Relaxed point defects in GePSe3 (R-3)

Each is one defect in a periodic cell, named by the atoms that it adds and removes. Nearby atoms may have rearranged, and its site needn't be the most stable one. Unless it was free, the lattice is the bulk crystal's, which may come from another functional.

One interstitial H atom (Ge10HP10Se30, charge +1), relaxed in HSE06:
51
Lattice="0 -7.6054 -6.6522 9.8797 -5.704 0 -3.2932 -9.5067 6.6522" pbc="T T T"
Se 8.639 -15.181 -5.058
Se 8.891 -11.422 -5.117
Se 5.338 -9.443 -5.072
Se 2.15 -7.731 -5.075
Se 5.452 -13.442 -5.029
Se 2.219 -11.353 -5.028
P 6.553 -15.228 -4.396
P 3.256 -9.505 -4.438
Ge 0.049 -11.419 -3.351
Ge 3.288 -13.353 -3.28
Ge 6.551 -11.436 -3.32
Ge -0.003 -7.619 -3.338
Ge 6.445 -7.586 -3.273
P -0.015 -3.799 -2.269
P 6.541 -15.188 -2.191
P 3.331 -9.523 -2.244
Se 4.419 -7.67 -1.657
Se 7.645 -16.968 -1.553
Se 4.443 -15.259 -1.556
Se 0.968 -13.404 -1.564
Se 7.553 -13.35 -1.578
Se 4.425 -11.3 -1.591
Se 7.78 -9.575 -1.609
Se 1.27 -9.527 -1.555
Se 1.066 -5.598 -1.647
H 6.47 -17.188 0.214
Se 5.547 -17.32 1.433
Se -1.156 -13.3 1.538
Se 2.25 -15.121 1.585
Se 5.381 -13.225 1.607
Se 2.205 -11.492 1.576
Se -1.067 -9.376 1.602
Se 5.53 -9.449 1.601
Se 2.095 -7.545 1.616
Se -1.052 -5.747 1.605
P 6.644 -19.14 2.172
P 3.269 -13.289 2.231
P -0.012 -7.569 2.228
Ge -0.041 -15.161 3.26
Ge 0.002 -11.375 3.345
Ge 6.535 -11.391 3.31
Ge 3.26 -9.523 3.317
Ge 6.605 -15.129 3.362
P 3.242 -13.313 4.425
P -0.027 -7.624 4.422
Se 1.129 -13.334 5.024
Se -2.29 -11.489 5.046
Se 4.285 -11.496 5.049
Se -2.149 -7.694 5.043
Se 4.279 -15.118 5.075
Se 1.036 -9.429 5.064

One interstitial H atom (Ge10HP10Se30, atomic moments summing to 0.6 μB), relaxed in HSE06:
51
Lattice="0 -7.6054 -6.6522 9.8797 -5.704 0 -3.2932 -9.5067 6.6522" pbc="T T T"
Se 8.649 -15.116 -5.069
Se 8.868 -11.413 -5.083
Se 5.467 -13.392 -5.036
Se 2.268 -11.303 -4.964
Se 5.341 -9.405 -4.895
Se 2.203 -7.705 -4.916
P 6.556 -15.189 -4.416
P 3.263 -9.486 -4.201
Ge 0.011 -11.412 -3.431
Ge 3.283 -13.322 -3.307
Ge 6.531 -11.426 -3.281
Ge -0.014 -7.643 -3.267
Ge 3.363 -5.686 -3.265
Ge 6.516 -7.516 -3.235
P 0.001 -3.804 -2.256
P 6.544 -15.205 -2.213
P 3.238 -9.548 -1.986
Se 1.009 -9.737 -1.668
Se 4.608 -7.481 -1.666
Se 7.649 -16.997 -1.633
Se 4.449 -15.282 -1.578
Se 0.926 -13.413 -1.629
Se 7.548 -13.389 -1.551
Se 4.344 -11.456 -1.628
Se 7.804 -9.56 -1.574
Se 1.086 -5.582 -1.587
H 6.483 -17.244 0.215
Se 5.537 -17.325 1.402
Se -1.15 -5.886 1.446
Se -1.181 -13.316 1.532
Se 5.54 -9.404 1.549
Se 2.025 -7.596 1.489
Se 2.268 -15.103 1.592
Se 5.387 -13.224 1.584
Se 2.218 -11.49 1.554
Se -1.101 -9.493 1.598
P -0.061 -7.637 2.124
P 6.637 -19.14 2.178
P 3.284 -13.276 2.237
Ge 6.562 -11.395 3.236
Ge 6.589 -15.14 3.342
Ge -0.012 -11.404 3.312
Ge 3.248 -9.497 3.259
P -0.043 -7.634 4.329
P 3.291 -13.254 4.438
Se -2.266 -11.484 5.038
Se 4.312 -11.407 5.001
Se 1.019 -9.425 5.008
Se -2.16 -7.701 4.98
Se 4.38 -15.006 5.121
Se 1.202 -13.258 5.082

One interstitial H atom (Ge10HP10Se30, charge -1), loosely relaxed in HSE06:
51
Lattice="0 -7.6054 -6.6522 9.8797 -5.704 0 -3.2932 -9.5067 6.6522" pbc="T T T"
Se 8.664 -15.21 -5.072
Se 2.208 -7.708 -5.051
Se 8.785 -11.449 -4.989
Se 2.276 -11.329 -5.042
Se 5.372 -9.452 -5.034
P 3.282 -9.498 -4.378
Ge 3.316 -13.314 -3.306
Ge 0.009 -11.398 -3.319
Ge 6.61 -11.38 -3.31
Ge 0.002 -7.577 -3.312
Ge 6.592 -7.612 -3.274
Ge 3.255 -5.696 -3.298
P -0.007 -3.816 -2.526
P 0.031 -15.199 -2.175
P 6.597 -15.198 -2.218
P 3.277 -9.528 -2.174
Se 7.807 -9.556 -1.694
Se 1.051 -5.59 -1.692
Se 7.68 -16.982 -1.556
Se 4.503 -15.225 -1.58
Se 7.599 -13.363 -1.568
Se 1.041 -13.344 -1.591
Se 4.352 -11.325 -1.554
Se 1.168 -9.595 -1.583
Se 1.119 -16.974 -1.52
Se 4.256 -7.715 -1.499
H 6.616 -19.001 0.271
Se 2.318 -15.091 1.569
Se 5.418 -13.234 1.641
Se 2.23 -11.476 1.644
Se -0.994 -9.466 1.629
Se 5.575 -9.49 1.64
Se 2.094 -7.574 1.626
Se 5.49 -5.864 1.57
Se -1.077 -5.842 1.612
P 6.588 -18.996 1.701
Se 5.414 -17.073 1.695
Se -1.036 -13.253 1.693
P 3.309 -13.285 2.238
P 6.581 -7.632 2.23
P -0.001 -7.631 2.274
Ge 6.584 -15.264 3.37
Ge -0.027 -11.439 3.402
Ge 6.6 -11.432 3.36
Ge 3.286 -9.505 3.352
P 3.303 -13.327 4.442
Se -2.316 -11.538 4.997
Se 4.381 -15.124 5.095
Se 1.21 -13.373 5.102
Se 4.309 -11.493 5.088
Se -2.05 -7.646 5.125
